Relaxed structures from a DFT study of these cases:
- a 2-atom Mn cluster on bare TiN(100)
- a single Mn adatom on bare TiN(100)
- a 3-atom Mn cluster on bare TiN(100)
- a 4-atom Mn cluster on bare TiN(100)
- a 5-atom Mn cluster on bare TiN(100)
- a 6-atom Mn cluster on bare TiN(100)

They can include metastable forms and reference structures, such as a clean host or a free molecule. Learned potentials proposed many of the starting structures, and made any amorphous part.

A slab (Mn3N52Ti52, net moment 3.2 μB), relaxed in r2SCAN+rVV10 with the first 52 atoms held:
107
Lattice="10.77 0 0 0 10.77 0 0 0 24.9" pbc="T T F"
N 0 0 2
Ti 2.071 0.414 2
N 4.142 0.828 2
Ti 6.214 1.243 2
N 8.285 1.657 2
Ti 10.356 2.071 2
N 1.657 2.485 2
Ti 3.728 2.9 2
N 5.799 3.314 2
Ti 7.87 3.728 2
N 9.942 4.142 2
Ti 1.243 4.556 2
N 3.314 4.971 2
Ti 5.385 5.385 2
N 7.456 5.799 2
Ti 9.527 6.214 2
N 0.828 6.628 2
Ti 2.9 7.042 2
N 4.971 7.456 2
Ti 7.042 7.87 2
N 9.113 8.285 2
Ti 0.414 8.699 2
N 2.485 9.113 2
Ti 4.556 9.527 2
N 6.628 9.942 2
Ti 8.699 10.356 2
Ti 0 0 4.112
N 2.071 0.414 4.112
Ti 4.142 0.828 4.112
N 6.214 1.243 4.112
Ti 8.285 1.657 4.112
N 10.356 2.071 4.112
Ti 1.657 2.485 4.112
N 3.728 2.9 4.112
Ti 5.799 3.314 4.112
N 7.87 3.728 4.112
Ti 9.942 4.142 4.112
N 1.243 4.556 4.112
Ti 3.314 4.971 4.112
N 5.385 5.385 4.112
Ti 7.456 5.799 4.112
N 9.527 6.214 4.112
Ti 0.828 6.628 4.112
N 2.9 7.042 4.112
Ti 4.971 7.456 4.112
N 7.042 7.87 4.112
Ti 9.113 8.285 4.112
N 0.414 8.699 4.112
Ti 2.485 9.113 4.112
N 4.556 9.527 4.112
Ti 6.628 9.942 4.112
N 8.699 10.356 4.112
N 10.768 0 6.235
Ti 2.069 0.418 6.218
N 4.141 0.829 6.237
Ti 6.213 1.243 6.216
N 8.285 1.656 6.237
Ti 10.358 2.067 6.218
N 1.659 2.485 6.235
Ti 3.731 2.908 6.221
Ti 7.865 3.735 6.222
N 9.944 4.141 6.235
Ti 1.246 4.553 6.217
Ti 9.518 6.218 6.221
N 0.829 6.628 6.236
Ti 2.909 7.038 6.221
Ti 0.41 8.703 6.217
N 2.483 9.114 6.235
Ti 4.562 9.52 6.222
Ti 8.696 10.347 6.222
N 5.8 3.315 6.256
N 3.315 4.972 6.257
Ti 5.393 5.395 6.298
N 7.459 5.797 6.25
N 4.968 7.458 6.25
Ti 7.034 7.86 6.298
N 9.112 8.283 6.257
N 6.628 9.941 6.256
Ti 10.767 0.011 8.233
Ti 4.127 0.822 8.233
Ti 8.301 1.664 8.233
Ti 1.659 2.474 8.233
Ti 9.969 4.128 8.231
Ti 0.828 6.628 8.232
Ti 2.459 9.127 8.231
Ti 5.797 3.253 8.275
Ti 3.26 4.951 8.276
Ti 7.546 5.737 8.311
Ti 4.881 7.519 8.311
Ti 9.167 8.304 8.276
Ti 6.63 10.003 8.275
N 2.067 0.419 8.386
N 6.213 1.243 8.403
N 10.36 2.067 8.385
N 3.716 2.885 8.371
N 7.892 3.713 8.376
N 1.244 4.551 8.394
N 5.38 5.377 8.36
N 9.548 6.202 8.377
N 2.879 7.053 8.377
N 7.047 7.878 8.36
N 0.413 8.704 8.394
N 4.535 9.542 8.376
N 8.71 10.37 8.371
Mn 5.477 5.525 10.275
Mn 6.95 7.73 10.275
Mn 6.215 6.627 12.412

A slab (Mn3N52Ti52, net moment 11.3 μB), relaxed in RPBE with the first 52 atoms held:
107
Lattice="10.77 0 0 0 10.77 0 0 0 24.9" pbc="T T F"
N 0 0 2
Ti 2.071 0.414 2
N 4.142 0.828 2
Ti 6.214 1.243 2
N 8.285 1.657 2
Ti 10.356 2.071 2
N 1.657 2.485 2
Ti 3.728 2.9 2
N 5.799 3.314 2
Ti 7.87 3.728 2
N 9.942 4.142 2
Ti 1.243 4.556 2
N 3.314 4.971 2
Ti 5.385 5.385 2
N 7.456 5.799 2
Ti 9.527 6.214 2
N 0.828 6.628 2
Ti 2.9 7.042 2
N 4.971 7.456 2
Ti 7.042 7.87 2
N 9.113 8.285 2
Ti 0.414 8.699 2
N 2.485 9.113 2
Ti 4.556 9.527 2
N 6.628 9.942 2
Ti 8.699 10.356 2
Ti 0 0 4.112
N 2.071 0.414 4.112
Ti 4.142 0.828 4.112
N 6.214 1.243 4.112
Ti 8.285 1.657 4.112
N 10.356 2.071 4.112
Ti 1.657 2.485 4.112
N 3.728 2.9 4.112
Ti 5.799 3.314 4.112
N 7.87 3.728 4.112
Ti 9.942 4.142 4.112
N 1.243 4.556 4.112
Ti 3.314 4.971 4.112
N 5.385 5.385 4.112
Ti 7.456 5.799 4.112
N 9.527 6.214 4.112
Ti 0.828 6.628 4.112
N 2.9 7.042 4.112
Ti 4.971 7.456 4.112
N 7.042 7.87 4.112
Ti 9.113 8.285 4.112
N 0.414 8.699 4.112
Ti 2.485 9.113 4.112
N 4.556 9.527 4.112
Ti 6.628 9.942 4.112
N 8.699 10.356 4.112
N 0.002 0.002 6.293
Ti 2.078 0.428 6.334
N 4.143 0.83 6.293
Ti 6.2 1.252 6.269
N 8.285 1.657 6.272
Ti 10.366 2.067 6.262
N 1.659 2.487 6.293
Ti 3.728 2.9 6.333
N 5.798 3.312 6.293
Ti 7.861 3.733 6.262
N 9.941 4.143 6.272
Ti 1.256 4.547 6.269
N 3.314 4.969 6.293
Ti 5.378 5.371 6.334
N 7.454 5.798 6.293
Ti 9.525 6.215 6.258
N 0.828 6.628 6.272
Ti 2.904 7.036 6.262
N 4.972 7.455 6.293
Ti 7.042 7.862 6.263
N 9.113 8.285 6.272
Ti 0.414 8.707 6.263
N 2.484 9.115 6.293
Ti 4.552 9.533 6.262
N 6.629 9.941 6.272
Ti 8.701 10.354 6.258
Ti 8.298 1.652 8.296
Ti 9.928 4.147 8.296
Ti 7.5 5.816 8.331
Ti 0.804 6.632 8.297
Ti 4.981 7.504 8.328
Ti 9.113 8.285 8.297
Ti 2.475 9.065 8.328
Ti 6.652 9.938 8.297
Ti 10.726 10.753 8.332
Ti 4.204 0.772 8.382
Ti 1.584 2.525 8.384
N 3.728 2.9 8.415
Ti 5.873 3.274 8.384
Ti 3.253 5.027 8.382
N 2.06 0.399 8.469
N 6.236 1.229 8.478
N 10.337 2.076 8.467
N 7.889 3.723 8.466
N 1.221 4.57 8.478
N 5.396 5.4 8.468
N 9.524 6.219 8.48
N 2.883 7.055 8.477
N 7.053 7.878 8.464
N 0.403 8.691 8.464
N 4.573 9.514 8.476
N 8.702 10.35 8.48
Mn 2.241 0.687 10.427
Mn 3.728 2.9 10.38
Mn 5.216 5.113 10.427

A slab (Mn3N52Ti52, net moment 3 μB), relaxed in PBEsol with the first 52 atoms held:
107
Lattice="10.77 0 0 0 10.77 0 0 0 24.9" pbc="T T F"
N 0 0 2
Ti 2.071 0.414 2
N 4.142 0.828 2
Ti 6.214 1.243 2
N 8.285 1.657 2
Ti 10.356 2.071 2
N 1.657 2.485 2
Ti 3.728 2.9 2
N 5.799 3.314 2
Ti 7.87 3.728 2
N 9.942 4.142 2
Ti 1.243 4.556 2
N 3.314 4.971 2
Ti 5.385 5.385 2
N 7.456 5.799 2
Ti 9.527 6.214 2
N 0.828 6.628 2
Ti 2.9 7.042 2
N 4.971 7.456 2
Ti 7.042 7.87 2
N 9.113 8.285 2
Ti 0.414 8.699 2
N 2.485 9.113 2
Ti 4.556 9.527 2
N 6.628 9.942 2
Ti 8.699 10.356 2
Ti 0 0 4.112
N 2.071 0.414 4.112
Ti 4.142 0.828 4.112
N 6.214 1.243 4.112
Ti 8.285 1.657 4.112
N 10.356 2.071 4.112
Ti 1.657 2.485 4.112
N 3.728 2.9 4.112
Ti 5.799 3.314 4.112
N 7.87 3.728 4.112
Ti 9.942 4.142 4.112
N 1.243 4.556 4.112
Ti 3.314 4.971 4.112
N 5.385 5.385 4.112
Ti 7.456 5.799 4.112
N 9.527 6.214 4.112
Ti 0.828 6.628 4.112
N 2.9 7.042 4.112
Ti 4.971 7.456 4.112
N 7.042 7.87 4.112
Ti 9.113 8.285 4.112
N 0.414 8.699 4.112
Ti 2.485 9.113 4.112
N 4.556 9.527 4.112
Ti 6.628 9.942 4.112
N 8.699 10.356 4.112
N 0.004 0.004 6.234
N 4.147 0.825 6.227
Ti 6.205 1.248 6.195
N 8.289 1.655 6.213
Ti 10.366 2.067 6.194
N 1.654 2.49 6.226
N 5.802 3.308 6.228
Ti 7.859 3.734 6.197
N 9.938 4.145 6.213
Ti 1.252 4.553 6.196
N 3.308 4.974 6.228
N 7.453 5.796 6.234
Ti 9.522 6.219 6.192
N 0.825 6.633 6.214
Ti 2.905 7.04 6.199
N 4.971 7.453 6.234
Ti 7.042 7.858 6.199
N 9.114 8.285 6.215
Ti 0.416 8.712 6.2
N 2.486 9.117 6.234
Ti 4.552 9.53 6.196
N 6.632 9.937 6.215
Ti 8.707 10.352 6.193
Ti 2.081 0.432 6.269
Ti 3.726 2.897 6.257
Ti 5.374 5.366 6.266
Ti 8.306 1.649 8.191
Ti 9.921 4.152 8.192
Ti 7.498 5.815 8.227
Ti 0.799 6.64 8.194
Ti 4.98 7.504 8.226
Ti 9.115 8.287 8.196
Ti 2.478 9.071 8.226
Ti 6.66 9.932 8.194
Ti 10.734 10.758 8.227
Ti 4.233 0.756 8.259
N 6.247 1.219 8.348
N 10.335 2.082 8.345
Ti 1.559 2.547 8.259
N 3.729 2.901 8.272
Ti 5.889 3.251 8.263
N 7.888 3.719 8.348
N 1.208 4.58 8.348
Ti 3.224 5.037 8.263
N 2.067 0.41 8.373
N 5.393 5.396 8.361
N 9.52 6.222 8.356
N 2.878 7.058 8.356
N 7.053 7.872 8.35
N 0.407 8.7 8.353
N 4.581 9.51 8.353
N 8.708 10.35 8.355
Mn 3.717 2.884 10.107
Mn 2.364 0.858 10.214
Mn 5.139 5.007 10.186

A slab (Mn3N52Ti52, net moment 2.9 μB), relaxed in RPBE with the first 52 atoms held:
107
Lattice="10.77 0 0 0 10.77 0 0 0 24.9" pbc="T T F"
N 0 0 2
Ti 2.071 0.414 2
N 4.142 0.828 2
Ti 6.214 1.243 2
N 8.285 1.657 2
Ti 10.356 2.071 2
N 1.657 2.485 2
Ti 3.728 2.9 2
N 5.799 3.314 2
Ti 7.87 3.728 2
N 9.942 4.142 2
Ti 1.243 4.556 2
N 3.314 4.971 2
Ti 5.385 5.385 2
N 7.456 5.799 2
Ti 9.527 6.214 2
N 0.828 6.628 2
Ti 2.9 7.042 2
N 4.971 7.456 2
Ti 7.042 7.87 2
N 9.113 8.285 2
Ti 0.414 8.699 2
N 2.485 9.113 2
Ti 4.556 9.527 2
N 6.628 9.942 2
Ti 8.699 10.356 2
Ti 0 0 4.112
N 2.071 0.414 4.112
Ti 4.142 0.828 4.112
N 6.214 1.243 4.112
Ti 8.285 1.657 4.112
N 10.356 2.071 4.112
Ti 1.657 2.485 4.112
N 3.728 2.9 4.112
Ti 5.799 3.314 4.112
N 7.87 3.728 4.112
Ti 9.942 4.142 4.112
N 1.243 4.556 4.112
Ti 3.314 4.971 4.112
N 5.385 5.385 4.112
Ti 7.456 5.799 4.112
N 9.527 6.214 4.112
Ti 0.828 6.628 4.112
N 2.9 7.042 4.112
Ti 4.971 7.456 4.112
N 7.042 7.87 4.112
Ti 9.113 8.285 4.112
N 0.414 8.699 4.112
Ti 2.485 9.113 4.112
N 4.556 9.527 4.112
Ti 6.628 9.942 4.112
N 8.699 10.356 4.112
N 10.768 0 6.273
Ti 2.068 0.418 6.263
N 4.141 0.829 6.275
Ti 6.213 1.243 6.262
N 8.286 1.656 6.275
Ti 10.359 2.067 6.263
N 1.659 2.485 6.273
Ti 3.731 2.908 6.269
N 5.799 3.315 6.299
Ti 7.865 3.733 6.269
N 9.944 4.141 6.272
Ti 1.247 4.553 6.262
N 3.316 4.972 6.3
N 7.459 5.797 6.293
Ti 9.52 6.218 6.267
N 0.829 6.628 6.274
Ti 2.907 7.037 6.267
N 4.968 7.459 6.293
N 9.111 8.284 6.3
Ti 0.41 8.702 6.262
N 2.483 9.114 6.272
Ti 4.562 9.522 6.269
N 6.628 9.941 6.299
Ti 8.696 10.348 6.269
Ti 5.392 5.393 6.353
Ti 7.035 7.862 6.353
Ti 10.769 0.011 8.299
Ti 4.126 0.823 8.299
Ti 8.301 1.663 8.299
Ti 1.658 2.474 8.299
Ti 9.968 4.127 8.296
Ti 0.829 6.628 8.298
Ti 2.459 9.129 8.296
Ti 5.797 3.255 8.35
Ti 3.261 4.952 8.351
N 5.38 5.377 8.446
Ti 7.547 5.736 8.376
Ti 4.88 7.519 8.376
N 7.046 7.878 8.446
Ti 9.166 8.304 8.351
Ti 6.63 10.001 8.35
N 2.067 0.419 8.474
N 6.213 1.243 8.495
N 10.36 2.067 8.474
N 3.716 2.886 8.462
N 7.893 3.712 8.467
N 1.243 4.551 8.484
N 9.549 6.202 8.467
N 2.878 7.054 8.467
N 0.414 8.705 8.484
N 4.534 9.543 8.468
N 8.711 10.37 8.462
Mn 5.494 5.553 10.357
Mn 6.933 7.702 10.357
Mn 6.214 6.627 12.465

A slab (Mn3N52Ti52, net moment 2.6 μB), relaxed in PBEsol with the first 52 atoms held:
107
Lattice="10.77 0 0 0 10.77 0 0 0 24.9" pbc="T T F"
N 0 0 2
Ti 2.071 0.414 2
N 4.142 0.828 2
Ti 6.214 1.243 2
N 8.285 1.657 2
Ti 10.356 2.071 2
N 1.657 2.485 2
Ti 3.728 2.9 2
N 5.799 3.314 2
Ti 7.87 3.728 2
N 9.942 4.142 2
Ti 1.243 4.556 2
N 3.314 4.971 2
Ti 5.385 5.385 2
N 7.456 5.799 2
Ti 9.527 6.214 2
N 0.828 6.628 2
Ti 2.9 7.042 2
N 4.971 7.456 2
Ti 7.042 7.87 2
N 9.113 8.285 2
Ti 0.414 8.699 2
N 2.485 9.113 2
Ti 4.556 9.527 2
N 6.628 9.942 2
Ti 8.699 10.356 2
Ti 0 0 4.112
N 2.071 0.414 4.112
Ti 4.142 0.828 4.112
N 6.214 1.243 4.112
Ti 8.285 1.657 4.112
N 10.356 2.071 4.112
Ti 1.657 2.485 4.112
N 3.728 2.9 4.112
Ti 5.799 3.314 4.112
N 7.87 3.728 4.112
Ti 9.942 4.142 4.112
N 1.243 4.556 4.112
Ti 3.314 4.971 4.112
N 5.385 5.385 4.112
Ti 7.456 5.799 4.112
N 9.527 6.214 4.112
Ti 0.828 6.628 4.112
N 2.9 7.042 4.112
Ti 4.971 7.456 4.112
N 7.042 7.87 4.112
Ti 9.113 8.285 4.112
N 0.414 8.699 4.112
Ti 2.485 9.113 4.112
N 4.556 9.527 4.112
Ti 6.628 9.942 4.112
N 8.699 10.356 4.112
N 10.768 0 6.216
Ti 2.068 0.419 6.197
N 4.141 0.83 6.218
Ti 6.213 1.243 6.195
N 8.286 1.655 6.218
Ti 10.359 2.067 6.197
N 1.659 2.486 6.216
Ti 3.732 2.909 6.204
N 5.8 3.313 6.238
Ti 7.865 3.731 6.202
N 9.944 4.14 6.215
Ti 1.248 4.553 6.196
N 3.314 4.971 6.239
N 7.463 5.794 6.229
Ti 9.521 6.219 6.201
N 0.828 6.628 6.217
Ti 2.906 7.036 6.201
N 4.964 7.461 6.229
N 9.113 8.284 6.239
Ti 0.41 8.702 6.196
N 2.482 9.115 6.215
Ti 4.562 9.524 6.202
N 6.627 9.943 6.238
Ti 8.695 10.347 6.204
Ti 5.392 5.393 6.271
Ti 7.035 7.862 6.271
Ti 10.767 0.01 8.196
Ti 4.127 0.823 8.197
Ti 8.3 1.662 8.197
Ti 1.66 2.475 8.196
Ti 5.797 3.259 8.245
Ti 9.969 4.127 8.193
Ti 3.265 4.952 8.245
Ti 0.828 6.628 8.196
Ti 9.162 8.303 8.245
Ti 2.459 9.129 8.193
Ti 6.63 9.997 8.245
N 3.716 2.886 8.347
N 7.895 3.711 8.348
N 5.381 5.379 8.305
Ti 7.552 5.733 8.263
N 9.55 6.199 8.348
N 2.877 7.056 8.348
Ti 4.875 7.523 8.263
N 7.046 7.877 8.305
N 4.532 9.544 8.348
N 8.71 10.37 8.347
N 2.066 0.419 8.352
N 6.213 1.243 8.367
N 10.361 2.066 8.352
N 1.244 4.551 8.36
N 0.413 8.704 8.36
Mn 5.515 5.584 10.148
Mn 6.912 7.672 10.148
Mn 6.214 6.627 12.128

A slab (Mn4N52Ti52, net moment 1.8 μB), relaxed in r2SCAN+rVV10 with the first 52 atoms held:
108
Lattice="10.77 0 0 0 10.77 0 0 0 24.9" pbc="T T F"
N 0 0 2
Ti 2.071 0.414 2
N 4.142 0.828 2
Ti 6.214 1.243 2
N 8.285 1.657 2
Ti 10.356 2.071 2
N 1.657 2.485 2
Ti 3.728 2.9 2
N 5.799 3.314 2
Ti 7.87 3.728 2
N 9.942 4.142 2
Ti 1.243 4.556 2
N 3.314 4.971 2
Ti 5.385 5.385 2
N 7.456 5.799 2
Ti 9.527 6.214 2
N 0.828 6.628 2
Ti 2.9 7.042 2
N 4.971 7.456 2
Ti 7.042 7.87 2
N 9.113 8.285 2
Ti 0.414 8.699 2
N 2.485 9.113 2
Ti 4.556 9.527 2
N 6.628 9.942 2
Ti 8.699 10.356 2
Ti 0 0 4.112
N 2.071 0.414 4.112
Ti 4.142 0.828 4.112
N 6.214 1.243 4.112
Ti 8.285 1.657 4.112
N 10.356 2.071 4.112
Ti 1.657 2.485 4.112
N 3.728 2.9 4.112
Ti 5.799 3.314 4.112
N 7.87 3.728 4.112
Ti 9.942 4.142 4.112
N 1.243 4.556 4.112
Ti 3.314 4.971 4.112
N 5.385 5.385 4.112
Ti 7.456 5.799 4.112
N 9.527 6.214 4.112
Ti 0.828 6.628 4.112
N 2.9 7.042 4.112
Ti 4.971 7.456 4.112
N 7.042 7.87 4.112
Ti 9.113 8.285 4.112
N 0.414 8.699 4.112
Ti 2.485 9.113 4.112
N 4.556 9.527 4.112
Ti 6.628 9.942 4.112
N 8.699 10.356 4.112
N 10.768 0.002 6.243
Ti 6.206 1.249 6.208
N 8.282 1.66 6.231
Ti 10.359 2.072 6.211
Ti 3.728 2.887 6.212
N 5.799 3.314 6.234
Ti 7.87 3.741 6.214
Ti 1.237 4.559 6.213
N 3.317 4.967 6.232
Ti 5.393 5.378 6.209
N 0.832 6.626 6.246
Ti 2.893 7.046 6.211
N 4.973 7.455 6.231
Ti 7.052 7.862 6.212
N 9.113 8.288 6.246
N 2.486 9.111 6.243
Ti 4.55 9.535 6.208
N 6.626 9.943 6.231
Ti 8.705 10.349 6.21
Ti 2.065 0.401 6.282
N 4.138 0.826 6.253
N 1.657 2.483 6.253
N 9.941 4.146 6.253
N 7.461 5.802 6.253
Ti 9.534 6.227 6.28
Ti 0.415 8.7 6.275
Ti 8.258 1.663 8.224
Ti 5.798 3.311 8.228
Ti 3.34 4.961 8.225
Ti 4.987 7.45 8.223
Ti 6.61 9.947 8.223
Ti 10.696 0.066 8.281
Ti 4.178 0.839 8.263
Ti 1.663 2.529 8.26
Ti 9.934 4.091 8.262
Ti 7.412 5.783 8.265
Ti 0.91 6.569 8.299
Ti 9.032 8.343 8.299
N 0.416 8.701 8.306
Ti 2.57 9.064 8.282
N 2.075 0.418 8.396
N 6.205 1.248 8.378
N 10.335 2.084 8.377
N 3.737 2.901 8.371
N 7.858 3.723 8.364
N 1.262 4.544 8.376
N 5.391 5.377 8.381
N 9.525 6.212 8.373
N 2.928 7.024 8.364
N 7.028 7.879 8.369
N 4.573 9.518 8.368
N 8.671 10.376 8.364
Mn 0.418 8.703 10.217
Mn 9.689 6.467 10.304
Mn 1.854 0.079 10.39
Mn 10.488 7.72 12.364

A slab (Mn4N52Ti52), relaxed in r2SCAN+rVV10 with the first 52 atoms held:
108
Lattice="10.77 0 0 0 10.77 0 0 0 24.9" pbc="T T F"
N 0 0 2
Ti 2.071 0.414 2
N 4.142 0.828 2
Ti 6.214 1.243 2
N 8.285 1.657 2
Ti 10.356 2.071 2
N 1.657 2.485 2
Ti 3.728 2.9 2
N 5.799 3.314 2
Ti 7.87 3.728 2
N 9.942 4.142 2
Ti 1.243 4.556 2
N 3.314 4.971 2
Ti 5.385 5.385 2
N 7.456 5.799 2
Ti 9.527 6.214 2
N 0.828 6.628 2
Ti 2.9 7.042 2
N 4.971 7.456 2
Ti 7.042 7.87 2
N 9.113 8.285 2
Ti 0.414 8.699 2
N 2.485 9.113 2
Ti 4.556 9.527 2
N 6.628 9.942 2
Ti 8.699 10.356 2
Ti 0 0 4.112
N 2.071 0.414 4.112
Ti 4.142 0.828 4.112
N 6.214 1.243 4.112
Ti 8.285 1.657 4.112
N 10.356 2.071 4.112
Ti 1.657 2.485 4.112
N 3.728 2.9 4.112
Ti 5.799 3.314 4.112
N 7.87 3.728 4.112
Ti 9.942 4.142 4.112
N 1.243 4.556 4.112
Ti 3.314 4.971 4.112
N 5.385 5.385 4.112
Ti 7.456 5.799 4.112
N 9.527 6.214 4.112
Ti 0.828 6.628 4.112
N 2.9 7.042 4.112
Ti 4.971 7.456 4.112
N 7.042 7.87 4.112
Ti 9.113 8.285 4.112
N 0.414 8.699 4.112
Ti 2.485 9.113 4.112
N 4.556 9.527 4.112
Ti 6.628 9.942 4.112
N 8.699 10.356 4.112
Ti 2.071 0.407 6.216
N 4.142 0.83 6.235
Ti 6.213 1.243 6.218
N 8.285 1.655 6.235
Ti 10.356 2.078 6.216
Ti 3.725 2.906 6.22
N 5.801 3.314 6.235
Ti 7.877 3.731 6.22
Ti 5.378 5.385 6.216
N 0.829 6.628 6.211
Ti 7.049 7.87 6.216
Ti 4.55 9.524 6.22
N 6.626 9.941 6.235
Ti 8.702 10.349 6.22
N 0 0.001 6.258
N 1.657 2.484 6.257
N 9.94 4.141 6.259
Ti 1.242 4.563 6.279
N 3.315 4.969 6.259
N 7.455 5.8 6.257
Ti 9.533 6.214 6.279
Ti 2.893 7.041 6.279
N 4.972 7.456 6.257
N 9.112 8.286 6.259
Ti 0.415 8.693 6.279
N 2.487 9.114 6.259
Ti 4.156 0.845 8.234
Ti 8.271 1.64 8.234
Ti 5.816 3.3 8.234
Ti 0.828 6.628 8.234
Ti 6.611 9.956 8.234
Ti 10.758 0.035 8.269
Ti 1.669 2.451 8.269
Ti 9.896 4.073 8.32
Ti 3.383 4.925 8.32
Ti 7.422 5.787 8.269
Ti 5.005 7.468 8.269
Ti 9.044 8.33 8.32
Ti 2.531 9.182 8.32
N 2.082 0.428 8.383
N 6.213 1.243 8.381
N 10.345 2.057 8.383
N 3.745 2.89 8.376
N 7.861 3.711 8.376
N 1.246 4.544 8.359
N 5.399 5.374 8.383
N 9.515 6.21 8.359
N 2.912 7.045 8.359
N 7.028 7.881 8.383
N 0.411 8.711 8.359
N 4.566 9.545 8.376
N 8.681 10.366 8.376
Mn 1.199 4.774 10.383
Mn 9.745 6.258 10.383
Mn 2.682 6.998 10.383
Mn 0.459 8.481 10.383

A slab (Mn4N52Ti52, net moment 7.6 μB), relaxed in r2SCAN+rVV10 with the first 52 atoms held:
108
Lattice="10.77 0 0 0 10.77 0 0 0 24.9" pbc="T T F"
N 0 0 2
Ti 2.071 0.414 2
N 4.142 0.828 2
Ti 6.214 1.243 2
N 8.285 1.657 2
Ti 10.356 2.071 2
N 1.657 2.485 2
Ti 3.728 2.9 2
N 5.799 3.314 2
Ti 7.87 3.728 2
N 9.942 4.142 2
Ti 1.243 4.556 2
N 3.314 4.971 2
Ti 5.385 5.385 2
N 7.456 5.799 2
Ti 9.527 6.214 2
N 0.828 6.628 2
Ti 2.9 7.042 2
N 4.971 7.456 2
Ti 7.042 7.87 2
N 9.113 8.285 2
Ti 0.414 8.699 2
N 2.485 9.113 2
Ti 4.556 9.527 2
N 6.628 9.942 2
Ti 8.699 10.356 2
Ti 0 0 4.112
N 2.071 0.414 4.112
Ti 4.142 0.828 4.112
N 6.214 1.243 4.112
Ti 8.285 1.657 4.112
N 10.356 2.071 4.112
Ti 1.657 2.485 4.112
N 3.728 2.9 4.112
Ti 5.799 3.314 4.112
N 7.87 3.728 4.112
Ti 9.942 4.142 4.112
N 1.243 4.556 4.112
Ti 3.314 4.971 4.112
N 5.385 5.385 4.112
Ti 7.456 5.799 4.112
N 9.527 6.214 4.112
Ti 0.828 6.628 4.112
N 2.9 7.042 4.112
Ti 4.971 7.456 4.112
N 7.042 7.87 4.112
Ti 9.113 8.285 4.112
N 0.414 8.699 4.112
Ti 2.485 9.113 4.112
N 4.556 9.527 4.112
Ti 6.628 9.942 4.112
N 8.699 10.356 4.112
Ti 2.071 0.411 6.218
N 4.14 0.828 6.234
Ti 6.209 1.243 6.216
N 8.284 1.659 6.237
Ti 10.359 2.072 6.211
N 1.658 2.487 6.235
Ti 3.728 2.899 6.217
N 5.799 3.314 6.234
Ti 7.871 3.742 6.221
Ti 1.237 4.565 6.224
N 3.316 4.97 6.236
Ti 5.393 5.388 6.223
Ti 2.891 7.043 6.219
N 9.113 8.285 6.228
Ti 4.561 9.527 6.215
Ti 8.7 10.348 6.218
N 0.002 0.001 6.252
N 9.941 4.141 6.253
N 7.455 5.799 6.257
Ti 9.527 6.219 6.28
N 0.829 6.626 6.256
N 4.971 7.456 6.259
Ti 7.054 7.864 6.29
Ti 0.405 8.689 6.291
N 2.485 9.112 6.258
N 6.626 9.942 6.253
Ti 4.132 0.837 8.232
Ti 8.276 1.653 8.233
Ti 1.675 2.492 8.232
Ti 5.789 3.295 8.232
Ti 3.333 4.955 8.234
Ti 0.007 0.066 8.272
Ti 9.951 4.082 8.268
Ti 7.412 5.728 8.323
N 9.532 6.191 8.32
Ti 0.897 6.574 8.321
Ti 4.928 7.451 8.268
Ti 9.098 8.364 8.275
Ti 2.522 9.137 8.267
Ti 6.598 9.997 8.272
N 2.082 0.431 8.369
N 6.208 1.248 8.39
N 10.359 2.072 8.398
N 3.728 2.896 8.384
N 7.86 3.711 8.373
N 1.26 4.542 8.375
N 5.377 5.367 8.384
N 2.913 7.034 8.391
N 7.028 7.877 8.384
N 0.424 8.711 8.384
N 4.542 9.542 8.376
N 8.691 10.386 8.359
Mn 9.502 6.344 10.252
Mn 7.271 7.858 10.349
Mn 0.21 8.595 10.348
Mn 9.176 7.957 12.167
